Relaxed structures from a DFT study of Ta in place of Ga at the 180° domain wall on (21-30) in wurtzite GaN

They can include metastable forms and reference structures, such as a clean host or a free molecule. Learned potentials proposed many of the starting structures, and made any amorphous part.

The defect with the wall at one place (Ga107N108Ta, charge +2), relaxed in r2SCAN+rVV10:
216
Lattice="10.3488 0 0 0 8.4054 0 -0.0001 2.9988 28.1843" pbc="T T T"
N 2.771 0.242 0.394
N 7.944 0.243 0.395
Ga 4.746 0.259 0.416
Ga 9.918 0.259 0.418
N 0.183 2.028 0.746
N 5.357 2.03 0.745
Ga 2.159 2.01 0.759
Ga 7.332 2.01 0.76
N 2.766 5.656 1.444
N 7.94 5.656 1.444
Ga 4.745 5.661 1.465
Ga 9.919 5.661 1.466
N 0.199 7.449 1.763
Ga 2.137 7.44 1.76
N 5.374 7.449 1.762
Ga 7.311 7.441 1.761
N 2.783 2.65 2.458
Ga 4.724 2.648 2.46
N 7.957 2.65 2.458
Ga 9.898 2.648 2.461
N 0.197 4.439 2.804
Ga 2.138 4.445 2.801
N 5.371 4.44 2.804
Ga 7.313 4.445 2.801
N 2.779 8.051 3.49
Ga 4.725 8.055 3.503
N 7.953 8.051 3.491
Ga 9.899 8.054 3.503
N 0.192 1.446 3.841
Ga 2.14 1.442 3.845
N 5.367 1.446 3.841
Ga 7.314 1.442 3.845
N 2.78 5.046 4.532
Ga 4.726 5.046 4.539
N 7.954 5.046 4.532
Ga 9.9 5.045 4.539
N 0.193 6.846 4.876
Ga 2.142 6.846 4.875
N 5.367 6.846 4.876
Ga 7.316 6.846 4.875
N 2.78 2.046 5.575
Ga 4.729 2.045 5.575
N 7.955 2.046 5.575
Ga 9.904 2.045 5.575
N 0.192 3.845 5.918
Ga 2.139 3.846 5.91
N 5.367 3.846 5.919
Ga 7.313 3.846 5.91
N 2.779 7.445 6.61
Ga 4.727 7.45 6.604
N 7.954 7.446 6.609
Ga 9.901 7.449 6.604
Ga 2.138 0.837 6.947
Ga 7.312 0.837 6.947
N 0.191 0.84 6.96
N 5.366 0.841 6.96
Ga 4.726 4.447 7.649
Ga 9.9 4.446 7.648
N 2.784 4.452 7.647
N 7.958 4.452 7.647
N 0.196 6.242 7.992
Ga 2.136 6.243 7.989
N 5.37 6.242 7.993
Ga 7.31 6.243 7.989
N 2.787 1.442 8.689
N 7.961 1.442 8.688
Ga 4.724 1.451 8.69
Ga 9.898 1.451 8.689
N 0.179 3.235 9.005
Ga 2.158 3.231 8.983
N 5.353 3.236 9.007
Ga 7.331 3.231 8.984
N 2.77 6.862 9.705
Ga 4.746 6.882 9.691
N 7.944 6.863 9.704
Ga 9.918 6.882 9.688
Ga 2.159 8.632 10.034
Ga 7.332 8.633 10.034
N 0.184 8.649 10.056
N 5.357 8.65 10.058
N 2.222 3.844 10.841
N 7.397 3.844 10.84
Ga 0.248 3.86 10.829
Ga 5.422 3.861 10.832
Ga 2.837 5.611 11.173
N 4.812 5.631 11.191
Ga 8.008 5.612 11.172
N 9.984 5.629 11.187
Ga 0.251 9.263 11.879
N 2.229 9.257 11.891
Ga 5.425 9.263 11.883
N 7.405 9.257 11.89
Ga 2.863 2.635 12.174
N 4.8 2.647 12.211
Ga 8.035 2.636 12.175
N 9.973 2.646 12.209
Ga 0.28 6.254 12.863
N 2.219 6.252 12.904
Ga 5.453 6.253 12.875
N 7.394 6.252 12.902
Ga 2.867 8.047 13.219
Ga 8.036 8.047 13.219
N 4.808 8.043 13.254
N 9.98 8.041 13.25
Ga 0.287 3.249 13.913
N 2.229 3.247 13.941
N 7.403 3.247 13.939
Ga 5.457 3.25 13.922
Ga 2.876 5.043 14.254
N 4.818 5.049 14.289
Ga 8.037 5.043 14.257
N 9.988 5.046 14.281
Ga 0.288 8.65 14.948
N 2.231 8.646 14.984
Ga 5.461 8.649 14.962
N 7.408 8.646 14.982
Ga 2.879 2.039 15.292
N 4.823 2.045 15.327
Ga 8.038 2.042 15.295
N 9.991 2.045 15.319
Ga 0.305 5.683 15.941
N 2.238 5.65 16.022
Ga 5.459 5.655 15.995
N 7.413 5.652 16.015
Ga 2.887 7.456 16.347
Ga 8.043 7.455 16.348
N 4.828 7.45 16.37
N 9.999 7.45 16.371
Ga 0.307 2.593 17.016
Ga 5.462 2.633 17.044
N 2.241 2.644 17.061
N 7.417 2.639 17.058
Ga 2.911 4.43 17.342
N 4.838 4.448 17.412
Ga 7.982 4.44 17.373
N 10.001 4.445 17.402
N 2.243 8.05 18.104
Ga 0.309 8.091 18.054
Ga 5.464 8.051 18.087
N 7.42 8.053 18.099
Ga 2.894 9.856 18.445
Ga 8.044 9.855 18.445
N 4.834 9.85 18.451
N 10.003 9.861 18.452
Ta 0.263 5.047 19.145
N 2.209 5.046 19.143
Ga 5.463 5.044 19.143
N 7.444 5.045 19.143
N 4.839 6.846 19.492
Ga 2.912 6.904 19.506
Ga 7.984 6.876 19.5
N 10.002 6.863 19.495
Ga 0.312 10.387 20.196
N 2.245 10.447 20.184
Ga 5.464 10.436 20.189
N 7.42 10.441 20.184
N 4.839 3.847 20.529
N 10.002 3.837 20.538
Ga 2.912 3.811 20.585
Ga 7.983 3.83 20.561
N 2.241 7.446 21.226
Ga 5.462 7.448 21.25
N 7.416 7.448 21.232
Ga 0.307 7.473 21.303
N 4.829 9.249 21.574
Ga 2.888 9.251 21.602
Ga 8.039 9.251 21.599
N 9.995 9.253 21.582
N 2.239 4.444 22.265
Ga 5.459 4.447 22.295
N 7.413 4.445 22.272
Ga 0.305 4.452 22.355
Ga 2.885 6.248 22.642
N 4.826 6.246 22.614
Ga 8.042 6.247 22.64
N 9.996 6.243 22.615
N 2.233 9.848 23.309
Ga 5.458 9.847 23.334
N 7.407 9.848 23.311
Ga 0.288 9.85 23.348
Ga 2.88 3.238 23.683
N 4.821 3.245 23.653
Ga 8.039 3.239 23.68
N 9.989 3.241 23.66
N 2.228 6.842 24.345
N 7.404 6.843 24.348
Ga 5.456 6.849 24.372
Ga 0.283 6.851 24.385
Ga 2.872 8.64 24.715
N 4.815 8.645 24.695
Ga 8.041 8.641 24.715
N 9.988 8.645 24.696
Ga 0.279 3.845 25.429
N 2.219 3.849 25.383
Ga 5.452 3.845 25.416
N 7.394 3.849 25.385
N 4.807 5.64 25.73
N 9.98 5.639 25.732
Ga 2.868 5.641 25.759
Ga 8.038 5.641 25.76
N 2.212 9.244 26.424
N 7.386 9.245 26.425
Ga 0.275 9.254 26.462
Ga 5.448 9.255 26.458
N 4.817 11.039 26.745
N 9.99 11.037 26.747
Ga 2.839 11.033 26.753
Ga 8.01 11.033 26.754
N 2.223 6.26 27.444
N 7.398 6.261 27.445
Ga 0.248 6.279 27.463
Ga 5.423 6.279 27.46
Ga 2.836 8.03 27.803
N 4.809 8.047 27.794
Ga 8.008 8.03 27.804
N 9.983 8.046 27.795

The defect with the wall at one place (Ga107N108Ta, charge +2), relaxed in r2SCAN+rVV10:
216
Lattice="10.3488 0 0 0 8.4054 0 -0.0001 2.9988 28.1843" pbc="T T T"
N 2.791 0.243 0.39
N 7.966 0.243 0.391
Ga 4.766 0.26 0.381
Ga 9.94 0.259 0.378
N 0.204 2.028 0.736
Ga 2.18 2.011 0.721
N 5.377 2.03 0.74
Ga 7.351 2.011 0.722
N 2.783 5.656 1.439
Ga 4.763 5.662 1.433
N 7.959 5.656 1.441
Ga 9.938 5.662 1.429
Ga 2.153 7.44 1.724
Ga 7.325 7.439 1.723
N 0.215 7.45 1.758
N 5.388 7.451 1.761
Ga 4.735 2.652 2.424
Ga 9.908 2.653 2.412
N 2.794 2.651 2.452
N 7.969 2.651 2.454
N 0.208 4.44 2.799
Ga 2.152 4.446 2.768
N 5.38 4.442 2.803
Ga 7.321 4.446 2.769
N 2.785 8.052 3.488
Ga 4.731 8.055 3.472
N 7.959 8.052 3.49
Ga 9.901 8.054 3.462
N 0.2 1.445 3.83
Ga 2.151 1.442 3.806
N 5.37 1.448 3.838
Ga 7.312 1.442 3.803
N 2.78 5.045 4.531
Ga 4.727 5.048 4.511
N 7.957 5.045 4.534
Ga 9.9 5.049 4.497
Ga 2.15 6.846 4.845
Ga 7.31 6.843 4.841
N 0.197 6.849 4.868
N 5.365 6.849 4.876
Ga 4.729 2.054 5.544
Ga 9.883 2.081 5.49
N 7.95 2.049 5.571
N 2.775 2.051 5.565
N 0.189 3.849 5.92
N 5.36 3.849 5.92
Ga 2.145 3.853 5.897
Ga 7.301 3.854 5.896
N 2.771 7.443 6.607
Ga 4.726 7.438 6.594
N 7.947 7.448 6.61
Ga 9.881 7.398 6.565
Ga 2.206 0.839 6.922
Ga 7.277 0.829 6.892
N 0.187 0.844 6.952
N 5.351 0.847 6.962
N 2.768 4.452 7.649
Ga 4.724 4.45 7.637
Ga 9.88 4.49 7.603
N 7.945 4.449 7.654
N 5.354 6.249 8
N 0.185 6.26 8.002
Ga 2.145 6.254 7.995
Ga 7.294 6.255 7.994
N 2.744 1.444 8.692
Ga 4.725 1.443 8.692
N 7.979 1.445 8.692
Ta 9.925 1.446 8.694
N 5.349 3.245 9.042
N 0.186 3.262 9.045
Ga 2.204 3.275 9.05
Ga 7.276 3.304 9.055
N 2.768 6.84 9.734
Ga 4.724 6.835 9.739
N 7.943 6.846 9.734
Ga 9.877 6.787 9.745
N 0.186 8.642 10.087
Ga 2.205 8.634 10.111
Ga 7.276 8.615 10.134
N 5.35 8.652 10.079
N 2.772 3.847 10.782
Ga 4.726 3.847 10.8
N 7.947 3.845 10.776
Ga 9.881 3.873 10.853
N 5.359 5.649 11.123
N 0.193 5.652 11.132
Ga 2.149 5.651 11.148
Ga 7.3 5.65 11.152
N 2.775 9.25 11.822
N 7.95 9.249 11.815
Ga 4.729 9.251 11.844
Ga 9.883 9.257 11.905
N 0.192 2.643 12.164
Ga 2.147 2.647 12.19
N 5.362 2.645 12.164
Ga 7.303 2.647 12.191
N 2.781 6.247 12.861
Ga 4.73 6.247 12.884
N 7.955 6.247 12.858
Ga 9.9 6.25 12.897
N 0.199 8.046 13.21
Ga 2.149 8.044 13.23
N 5.367 8.05 13.202
Ga 7.309 8.043 13.232
N 2.784 3.242 13.897
Ga 4.732 3.249 13.922
N 7.96 3.242 13.895
Ga 9.905 3.251 13.934
N 0.2 5.045 14.246
N 5.373 5.045 14.244
Ga 2.147 5.04 14.264
Ga 7.316 5.04 14.264
N 2.794 8.655 14.934
N 7.969 8.655 14.932
Ga 9.909 8.65 14.978
Ga 4.737 8.65 14.965
N 0.208 2.039 15.281
Ga 2.15 2.04 15.309
N 5.381 2.04 15.28
Ga 7.321 2.041 15.309
N 2.802 5.644 15.975
N 7.976 5.644 15.974
Ga 4.74 5.655 16.007
Ga 9.913 5.654 16.012
N 0.198 7.436 16.297
Ga 2.178 7.433 16.304
N 5.371 7.439 16.294
Ga 7.349 7.432 16.302
N 2.789 2.66 16.994
Ga 4.765 2.679 17.009
N 7.965 2.66 16.993
Ga 9.94 2.679 17.012
N 0.205 4.446 17.344
N 5.378 4.447 17.343
Ga 2.18 4.43 17.353
Ga 7.352 4.429 17.352
N 2.243 8.046 18.129
N 7.417 8.046 18.128
Ga 5.442 8.063 18.149
Ga 0.27 8.063 18.152
Ga 2.856 9.814 18.494
N 4.831 9.833 18.479
Ga 8.029 9.814 18.493
N 10.005 9.832 18.48
Ga 0.269 5.059 19.2
N 2.248 5.055 19.178
Ga 5.443 5.059 19.199
N 7.422 5.054 19.177
Ga 2.877 6.839 19.495
N 4.814 6.848 19.496
Ga 8.05 6.839 19.494
N 9.988 6.847 19.497
Ga 0.29 10.452 20.195
N 2.231 10.453 20.192
Ga 5.464 10.452 20.194
N 7.405 10.453 20.192
Ga 2.875 3.843 20.535
N 4.817 3.838 20.538
Ga 8.049 3.843 20.535
N 9.991 3.838 20.538
N 2.235 7.449 21.225
N 7.409 7.449 21.224
Ga 0.289 7.452 21.237
Ga 5.463 7.453 21.237
Ga 2.874 9.246 21.579
N 4.821 9.25 21.575
Ga 8.048 9.246 21.579
N 9.996 9.25 21.575
Ga 0.287 4.444 22.273
N 2.234 4.444 22.266
Ga 5.462 4.444 22.273
N 7.408 4.444 22.266
Ga 2.872 6.245 22.608
N 4.821 6.244 22.61
Ga 8.046 6.245 22.608
N 9.995 6.244 22.609
Ga 0.284 9.848 23.309
N 2.233 9.849 23.309
Ga 5.459 9.849 23.309
N 7.408 9.849 23.309
Ga 2.875 3.244 23.644
Ga 8.049 3.244 23.644
N 4.821 3.244 23.652
N 9.995 3.244 23.652
Ga 0.287 6.848 24.337
N 2.234 6.844 24.343
Ga 5.461 6.848 24.338
N 7.408 6.843 24.343
Ga 2.876 8.641 24.68
N 4.822 8.644 24.694
Ga 8.05 8.64 24.68
N 9.996 8.644 24.694
Ga 0.288 3.844 25.381
Ga 5.462 3.845 25.382
N 7.404 3.85 25.38
N 2.23 3.85 25.38
Ga 2.878 5.641 25.722
N 4.818 5.64 25.727
Ga 8.051 5.641 25.723
N 9.992 5.64 25.725
N 2.227 9.246 26.422
N 7.401 9.245 26.422
Ga 0.289 9.254 26.422
Ga 5.463 9.254 26.424
Ga 2.857 11.034 26.717
N 4.835 11.039 26.741
Ga 8.03 11.034 26.717
N 10.009 11.038 26.739
Ga 0.27 6.28 27.421
N 2.244 6.261 27.438
Ga 5.442 6.28 27.424
N 7.418 6.26 27.439
Ga 2.856 8.031 27.768
N 4.83 8.048 27.791
Ga 8.029 8.03 27.768
N 10.004 8.047 27.79

The defect with the wall at one place (Ga107N108Ta, charge +2), relaxed in r2SCAN+rVV10:
216
Lattice="10.3488 0 0 0 8.4054 0 -0.0001 2.9988 28.1843" pbc="T T T"
N 2.781 0.243 0.39
N 7.955 0.243 0.39
Ga 4.755 0.259 0.395
Ga 9.93 0.259 0.395
N 0.193 2.028 0.741
Ga 2.168 2.011 0.74
N 5.367 2.028 0.741
Ga 7.343 2.011 0.74
N 2.777 5.657 1.44
Ga 4.756 5.661 1.445
N 7.951 5.657 1.44
Ga 9.93 5.66 1.445
Ga 2.147 7.441 1.74
Ga 7.321 7.441 1.74
N 0.209 7.449 1.757
N 5.383 7.449 1.758
Ga 4.733 2.648 2.44
Ga 9.907 2.648 2.439
N 2.792 2.65 2.453
N 7.966 2.65 2.453
N 0.206 4.439 2.798
Ga 2.148 4.445 2.78
N 5.38 4.44 2.799
Ga 7.322 4.445 2.78
N 2.788 8.051 3.487
Ga 4.733 8.054 3.482
N 7.962 8.051 3.486
Ga 9.908 8.054 3.481
N 0.201 1.445 3.836
Ga 2.148 1.442 3.824
N 5.375 1.446 3.837
Ga 7.322 1.442 3.824
N 2.788 5.046 4.527
Ga 4.734 5.046 4.519
N 7.962 5.046 4.527
Ga 9.908 5.046 4.516
N 0.201 6.845 4.87
Ga 2.15 6.846 4.855
N 5.375 6.846 4.872
Ga 7.323 6.846 4.854
N 2.787 2.046 5.57
Ga 4.736 2.045 5.556
N 7.962 2.046 5.57
Ga 9.91 2.044 5.553
N 0.2 3.845 5.911
Ga 2.146 3.846 5.888
N 5.373 3.846 5.914
Ga 7.318 3.845 5.888
N 2.785 7.444 6.606
Ga 4.733 7.45 6.586
N 7.961 7.445 6.606
Ga 9.907 7.45 6.582
Ga 2.144 0.836 6.925
Ga 7.317 0.836 6.925
N 0.198 0.84 6.956
N 5.372 0.841 6.957
Ga 4.733 4.448 7.63
Ga 9.902 4.45 7.619
N 2.79 4.453 7.64
N 7.963 4.452 7.64
N 0.201 6.24 7.989
Ga 2.144 6.243 7.973
N 5.375 6.243 7.989
Ga 7.313 6.243 7.97
N 2.794 1.441 8.685
Ga 4.734 1.45 8.675
N 7.965 1.442 8.684
Ga 9.898 1.449 8.666
N 0.185 3.234 8.992
Ga 2.17 3.227 8.958
N 5.356 3.238 9.005
Ga 7.333 3.23 8.961
N 2.774 6.857 9.704
Ga 4.753 6.882 9.678
N 7.946 6.86 9.701
Ga 9.912 6.883 9.666
N 0.188 8.648 10.046
Ga 2.17 8.627 10.015
Ga 7.332 8.631 10.018
N 5.361 8.651 10.058
N 2.224 3.846 10.839
N 7.412 3.848 10.83
Ga 0.262 3.899 10.769
Ga 5.43 3.867 10.819
Ga 2.855 5.617 11.174
N 4.824 5.633 11.19
Ga 8.005 5.623 11.173
N 9.987 5.637 11.195
Ga 0.263 9.213 11.86
Ga 5.433 9.25 11.884
N 7.421 9.249 11.884
N 2.23 9.254 11.889
Ga 2.899 2.618 12.124
N 4.817 2.648 12.212
Ga 7.977 2.632 12.162
N 9.983 2.647 12.201
Ga 0.301 6.294 12.85
N 2.228 6.253 12.906
Ga 5.454 6.253 12.883
N 7.402 6.256 12.903
Ga 2.882 8.056 13.24
Ga 8.032 8.053 13.244
N 4.817 8.045 13.256
N 9.985 8.053 13.263
N 2.198 3.247 13.943
Ga 5.456 3.248 13.945
N 7.435 3.245 13.94
Ta 0.255 3.251 13.947
N 4.83 5.047 14.292
Ga 2.903 5.101 14.307
Ga 7.975 5.073 14.301
N 9.994 5.064 14.298
Ga 0.306 8.588 15.002
N 2.238 8.645 14.986
Ga 5.457 8.636 14.994
N 7.411 8.64 14.987
N 4.831 2.047 15.328
N 9.996 2.039 15.338
Ga 2.903 2.01 15.383
Ga 7.975 2.03 15.359
N 2.236 5.646 16.027
Ga 5.456 5.647 16.049
N 7.411 5.648 16.033
Ga 0.302 5.673 16.104
N 4.824 7.448 16.375
Ga 2.883 7.451 16.402
Ga 8.034 7.451 16.399
N 9.989 7.452 16.384
N 2.236 2.644 17.067
Ga 5.456 2.647 17.095
N 7.41 2.644 17.073
Ga 0.302 2.653 17.157
Ga 2.882 4.448 17.442
N 4.823 4.446 17.415
Ga 8.038 4.447 17.44
N 9.993 4.444 17.416
N 2.231 8.048 18.109
Ga 5.458 8.047 18.132
N 7.406 8.048 18.111
Ga 0.288 8.05 18.146
Ga 2.877 9.842 18.488
N 4.819 9.848 18.454
Ga 8.036 9.844 18.485
N 9.987 9.845 18.462
N 2.228 5.045 19.146
N 7.404 5.046 19.148
Ga 5.456 5.047 19.173
Ga 0.283 5.05 19.187
Ga 2.87 6.845 19.519
N 4.816 6.846 19.494
Ga 8.039 6.846 19.519
N 9.989 6.846 19.496
Ga 0.28 10.449 20.226
N 2.226 10.45 20.189
Ga 5.453 10.45 20.212
N 7.401 10.449 20.191
N 4.814 3.844 20.532
N 9.987 3.843 20.535
Ga 2.868 3.844 20.555
Ga 8.038 3.844 20.555
N 2.225 7.447 21.228
Ga 5.451 7.448 21.248
N 7.399 7.447 21.229
Ga 0.278 7.447 21.252
Ga 2.865 9.246 21.595
N 4.812 9.247 21.574
Ga 8.036 9.246 21.595
N 9.985 9.245 21.578
Ga 0.276 4.445 22.288
N 2.223 4.445 22.266
Ga 5.45 4.445 22.284
N 7.398 4.445 22.267
Ga 2.864 6.244 22.629
N 4.811 6.244 22.612
Ga 8.036 6.244 22.629
N 9.984 6.243 22.614
Ga 0.274 9.848 23.328
N 2.222 9.848 23.309
Ga 5.448 9.848 23.325
N 7.397 9.848 23.31
Ga 2.864 3.243 23.661
N 4.81 3.244 23.651
Ga 8.038 3.243 23.661
N 9.984 3.243 23.652
N 2.222 6.844 24.346
N 7.397 6.844 24.346
Ga 0.275 6.847 24.357
Ga 5.45 6.847 24.356
Ga 2.865 8.641 24.698
N 4.81 8.644 24.694
Ga 8.038 8.641 24.699
N 9.984 8.643 24.695
Ga 0.276 3.844 25.398
N 2.218 3.85 25.38
Ga 5.45 3.844 25.397
N 7.392 3.85 25.381
Ga 2.865 5.641 25.741
N 4.806 5.639 25.728
Ga 8.039 5.641 25.741
N 9.98 5.639 25.728
N 2.214 9.246 26.423
N 7.389 9.246 26.424
Ga 0.277 9.254 26.44
Ga 5.451 9.254 26.439
Ga 2.842 11.034 26.734
N 4.821 11.038 26.74
Ga 8.017 11.034 26.734
N 9.995 11.038 26.741
Ga 0.255 6.278 27.441
N 2.23 6.261 27.441
Ga 5.43 6.278 27.441
N 7.405 6.261 27.441
Ga 2.843 8.031 27.784
N 4.817 8.046 27.79
Ga 8.017 8.031 27.784
N 9.991 8.046 27.79

The defect with the wall at one place (Ga107N108Ta, charge +2), relaxed in r2SCAN+rVV10:
216
Lattice="10.3488 0 0 0 8.4054 0 -0.0001 2.9988 28.1843" pbc="T T T"
N 2.782 0.243 0.391
N 7.957 0.243 0.391
Ga 4.757 0.259 0.396
Ga 9.931 0.258 0.396
N 0.195 2.028 0.74
Ga 2.17 2.011 0.739
N 5.369 2.028 0.74
Ga 7.344 2.011 0.739
N 2.779 5.657 1.441
Ga 4.757 5.66 1.446
N 7.953 5.657 1.44
Ga 9.932 5.66 1.445
Ga 2.149 7.441 1.741
Ga 7.323 7.441 1.741
N 0.211 7.449 1.757
N 5.385 7.449 1.758
Ga 4.735 2.649 2.439
Ga 9.909 2.648 2.438
N 2.794 2.65 2.453
N 7.968 2.65 2.452
N 0.208 4.439 2.799
Ga 2.15 4.445 2.783
N 5.382 4.44 2.801
Ga 7.324 4.445 2.782
N 2.79 8.051 3.487
Ga 4.736 8.054 3.483
N 7.964 8.051 3.487
Ga 9.91 8.053 3.482
N 0.204 1.445 3.833
Ga 2.151 1.442 3.823
N 5.378 1.446 3.835
Ga 7.324 1.442 3.822
N 2.79 5.046 4.53
Ga 4.737 5.047 4.52
N 7.965 5.046 4.529
Ga 9.911 5.047 4.517
N 0.204 6.846 4.873
Ga 2.153 6.847 4.856
N 5.377 6.847 4.874
Ga 7.326 6.847 4.855
Ga 9.912 2.043 5.549
N 2.791 2.046 5.567
Ga 4.738 2.045 5.552
N 7.965 2.046 5.566
N 0.204 3.842 5.911
Ga 2.152 3.844 5.896
N 5.377 3.844 5.915
Ga 7.324 3.845 5.894
N 2.789 7.448 6.609
Ga 4.738 7.448 6.592
N 7.964 7.448 6.608
Ga 9.912 7.448 6.588
Ga 2.149 0.843 6.926
Ga 7.32 0.842 6.925
N 0.202 0.843 6.952
N 5.375 0.844 6.954
N 2.787 4.443 7.649
Ga 4.734 4.449 7.625
N 7.963 4.444 7.647
Ga 9.909 4.45 7.613
N 0.201 6.243 7.994
Ga 2.147 6.241 7.965
N 5.373 6.245 7.996
Ga 7.317 6.241 7.963
Ga 4.735 1.444 8.669
Ga 9.904 1.443 8.66
N 2.792 1.451 8.682
N 7.965 1.45 8.68
N 0.205 3.237 9.025
Ga 2.149 3.241 9.012
N 5.376 3.241 9.031
Ga 7.311 3.239 9
N 2.793 6.843 9.727
N 7.969 6.845 9.722
Ga 4.733 6.855 9.714
Ga 9.902 6.855 9.702
N 0.187 8.639 10.035
Ga 2.173 8.632 10.003
N 5.359 8.641 10.046
Ga 7.335 8.633 10.003
N 2.778 3.858 10.747
Ga 4.759 3.887 10.718
N 7.948 3.864 10.74
Ga 9.896 3.913 10.665
N 0.189 5.649 11.097
Ga 2.175 5.631 11.067
Ga 7.332 5.645 11.066
N 5.364 5.652 11.097
Ga 0.259 9.214 11.847
N 2.223 9.243 11.882
N 7.417 9.245 11.871
Ga 5.43 9.25 11.868
Ga 2.881 2.587 12.177
N 4.837 2.63 12.232
Ga 7.933 2.622 12.188
N 10.006 2.63 12.222
Ga 0.265 6.304 12.899
N 2.231 6.256 12.931
Ga 5.428 6.261 12.925
N 7.418 6.262 12.922
Ga 2.878 8.044 13.234
Ga 8.029 8.05 13.236
N 4.811 8.051 13.251
N 9.976 8.066 13.26
N 2.2 3.247 13.944
Ga 5.453 3.245 13.941
Ta 0.253 3.25 13.943
N 7.428 3.251 13.943
N 4.821 5.04 14.295
Ga 2.898 5.102 14.301
Ga 7.974 5.079 14.296
N 9.983 5.063 14.298
Ga 0.304 8.594 15.002
N 2.236 8.647 14.982
Ga 5.455 8.64 14.992
N 7.408 8.644 14.982
N 4.829 2.049 15.332
N 9.993 2.039 15.339
Ga 2.903 2.007 15.389
Ga 7.975 2.029 15.36
N 2.233 5.643 16.027
N 7.408 5.647 16.032
Ga 5.455 5.647 16.053
Ga 0.301 5.674 16.107
Ga 2.879 7.45 16.398
N 4.821 7.448 16.371
Ga 8.03 7.452 16.394
N 9.986 7.453 16.381
N 2.232 2.644 17.068
Ga 5.454 2.647 17.096
N 7.408 2.646 17.072
Ga 0.299 2.653 17.156
Ga 2.879 4.448 17.442
N 4.82 4.446 17.416
Ga 8.036 4.448 17.44
N 9.99 4.444 17.416
N 2.229 8.047 18.106
Ga 5.455 8.047 18.13
N 7.404 8.048 18.108
Ga 0.285 8.05 18.144
Ga 2.874 9.842 18.488
N 4.817 9.848 18.454
Ga 8.034 9.844 18.484
N 9.985 9.845 18.462
N 2.226 5.045 19.146
N 7.403 5.046 19.148
Ga 5.454 5.048 19.174
Ga 0.281 5.05 19.187
Ga 2.868 6.845 19.518
N 4.814 6.847 19.493
Ga 8.037 6.846 19.517
N 9.987 6.847 19.494
Ga 0.278 10.449 20.225
N 2.224 10.449 20.189
Ga 5.452 10.449 20.212
N 7.399 10.449 20.19
N 4.812 3.844 20.533
N 9.985 3.842 20.534
Ga 2.866 3.844 20.555
Ga 8.037 3.844 20.555
N 2.223 7.447 21.227
Ga 5.45 7.448 21.247
N 7.398 7.447 21.228
Ga 0.276 7.447 21.251
Ga 2.864 9.245 21.595
N 4.811 9.247 21.575
Ga 8.035 9.246 21.595
N 9.984 9.245 21.577
Ga 0.275 4.444 22.288
N 2.222 4.445 22.266
Ga 5.449 4.445 22.284
N 7.397 4.445 22.267
Ga 2.863 6.244 22.628
N 4.81 6.244 22.612
Ga 8.036 6.244 22.628
N 9.984 6.243 22.613
Ga 0.273 9.847 23.328
N 2.222 9.848 23.309
Ga 5.447 9.848 23.325
N 7.396 9.848 23.31
Ga 2.864 3.243 23.661
N 4.81 3.244 23.651
Ga 8.037 3.243 23.661
N 9.984 3.243 23.652
N 2.222 6.843 24.345
N 7.397 6.843 24.346
Ga 0.275 6.847 24.356
Ga 5.449 6.847 24.355
Ga 2.865 8.64 24.698
N 4.81 8.644 24.694
Ga 8.038 8.64 24.698
N 9.984 8.643 24.695
Ga 0.276 3.844 25.398
N 2.218 3.849 25.381
Ga 5.45 3.844 25.397
N 7.392 3.85 25.381
Ga 2.866 5.641 25.74
N 4.806 5.639 25.727
Ga 8.04 5.641 25.741
N 9.98 5.639 25.728
N 2.215 9.245 26.424
N 7.389 9.245 26.424
Ga 0.277 9.254 26.44
Ga 5.452 9.254 26.44
Ga 2.843 11.034 26.734
N 4.822 11.038 26.741
Ga 8.017 11.034 26.735
N 9.996 11.038 26.741
Ga 0.256 6.278 27.44
N 2.231 6.261 27.44
Ga 5.43 6.278 27.44
N 7.406 6.261 27.44
Ga 2.844 8.031 27.785
N 4.818 8.046 27.791
Ga 8.018 8.031 27.785
N 9.992 8.046 27.79
